Relaxed structures from a DFT study of one Ca atom on free-standing monolayer 1H-WS2 with one W vacancy

They can include metastable forms and reference structures, such as a clean host or a free molecule. Learned potentials proposed many of the starting structures, and made any amorphous part.

A slab (CaS54W26), relaxed in r2SCAN+rVV10:
81
Lattice="14.2655 8.2362 0 -14.2655 8.2362 0 0 0 17" pbc="T T F"
S -7.896 4.565 6.129
S -4.732 4.565 6.146
S 4.73 4.566 6.145
S 7.895 4.566 6.129
S -6.325 7.309 6.125
S -3.157 7.329 6.132
S -0.001 7.329 6.145
S 3.155 7.329 6.132
S 6.324 7.309 6.125
S -7.95 10.065 6.14
S -4.774 10.057 6.124
S -1.577 10.087 6.132
S 1.575 10.087 6.132
S 4.772 10.057 6.124
S 7.948 10.065 6.141
S -3.228 12.78 6.135
S 3.226 12.779 6.133
S -3.127 1.816 6.208
S 3.124 1.817 6.206
S -1.578 4.575 6.188
S 1.576 4.576 6.188
S -9.482 7.315 6.154
S 9.481 7.316 6.156
S -0.002 12.893 6.177
S -1.636 15.524 6.278
S 1.639 15.522 6.269
S -0.001 1.748 6.422
W -4.746 2.747 7.727
W 4.744 2.747 7.726
W -9.466 5.467 7.707
W -6.32 5.483 7.698
W -3.174 5.518 7.716
W -0.001 5.526 7.74
W 3.172 5.518 7.715
W 6.318 5.483 7.698
W 9.464 5.467 7.709
W -7.892 8.229 7.7
W -4.752 8.234 7.69
W 4.75 8.234 7.69
W 7.89 8.229 7.7
W -1.583 8.259 7.7
W 1.581 8.259 7.7
W -6.358 10.973 7.694
W -3.191 10.959 7.694
W -0.001 11.013 7.7
W 3.189 10.959 7.694
W 6.356 10.973 7.694
W -1.705 13.723 7.71
W 1.702 13.723 7.707
W -1.579 2.789 7.799
W 1.577 2.789 7.798
W -11.024 8.222 7.757
W 11.022 8.222 7.761
S 0 12.882 9.232
S -7.891 4.557 9.267
S -4.752 4.587 9.278
S 4.749 4.587 9.278
S 7.889 4.557 9.267
S -1.608 4.662 9.311
S 1.607 4.662 9.311
S -9.417 7.294 9.281
S -6.315 7.313 9.262
S 6.312 7.313 9.262
S 9.414 7.293 9.283
S -3.17 7.353 9.267
S -0.001 7.367 9.278
S 3.167 7.353 9.267
S -11.077 10.063 9.312
S -7.92 10.06 9.269
S -4.774 10.052 9.256
S -1.583 10.088 9.261
S 1.581 10.088 9.261
S 4.772 10.052 9.256
S 7.917 10.06 9.269
S 11.074 10.064 9.315
S -3.246 12.75 9.275
S 3.243 12.751 9.274
S -12.45 7.194 9.374
S 12.444 7.192 9.381
S -0.001 2.092 9.481
Ca -0.001 16.426 10.876

A slab (CaS54W26), relaxed in r2SCAN+rVV10:
81
Lattice="14.2655 8.2362 0 -14.2655 8.2362 0 0 0 17" pbc="T T F"
S -0.001 2.085 6.907
S -7.878 4.547 6.937
S 7.876 4.547 6.937
S -4.737 4.567 6.939
S 4.735 4.567 6.939
S -1.601 4.685 6.929
S 1.599 4.685 6.929
S -12.461 7.193 6.908
S 12.459 7.193 6.907
S -9.409 7.279 6.93
S -6.312 7.303 6.937
S 6.31 7.303 6.937
S 9.407 7.279 6.93
S -3.17 7.355 6.936
S -0.001 7.377 6.936
S 3.168 7.355 6.937
S -4.787 10.05 6.937
S 4.784 10.05 6.937
S -7.944 10.054 6.939
S -1.588 10.087 6.939
S 1.586 10.087 6.939
S 7.941 10.054 6.939
S -3.259 12.743 6.93
S 3.256 12.743 6.93
S -3.136 1.81 6.97
S 3.134 1.81 6.97
S -0.001 12.853 6.97
Ca -0.001 0 8.495
W -4.738 2.735 8.505
W 4.736 2.735 8.505
W -1.58 2.888 8.502
W 1.577 2.888 8.502
W -9.447 5.453 8.506
W -6.31 5.476 8.507
W -3.181 5.537 8.506
W 3.178 5.537 8.506
W 6.308 5.476 8.507
W 9.444 5.453 8.505
W -0.001 5.565 8.505
W -10.976 8.159 8.503
W -7.882 8.221 8.506
W -4.756 8.236 8.507
W 4.754 8.236 8.507
W 7.88 8.221 8.506
W 10.974 8.159 8.503
W -1.589 8.27 8.506
W 1.587 8.27 8.507
W -3.206 10.95 8.506
W -6.37 10.962 8.507
W -0.001 11.002 8.505
W 3.204 10.95 8.506
W 6.367 10.962 8.507
W -1.713 13.661 8.503
W 1.711 13.661 8.503
S -3.134 1.809 10.036
S 3.132 1.809 10.037
S -0.001 12.854 10.037
S -0.001 2.079 10.093
S -7.879 4.548 10.076
S 7.877 4.548 10.076
S -4.736 4.566 10.072
S 4.734 4.566 10.073
S -1.6 4.681 10.08
S 1.598 4.681 10.08
S -12.466 7.196 10.093
S 12.464 7.196 10.093
S -9.412 7.28 10.08
S -6.313 7.303 10.077
S 6.311 7.303 10.077
S 9.41 7.28 10.08
S -3.17 7.354 10.077
S -0.001 7.375 10.076
S 3.168 7.354 10.077
S -7.945 10.054 10.073
S -4.786 10.05 10.077
S -1.588 10.088 10.073
S 1.585 10.088 10.073
S 4.784 10.05 10.077
S 7.943 10.054 10.073
S -3.256 12.746 10.08
S 3.254 12.746 10.081
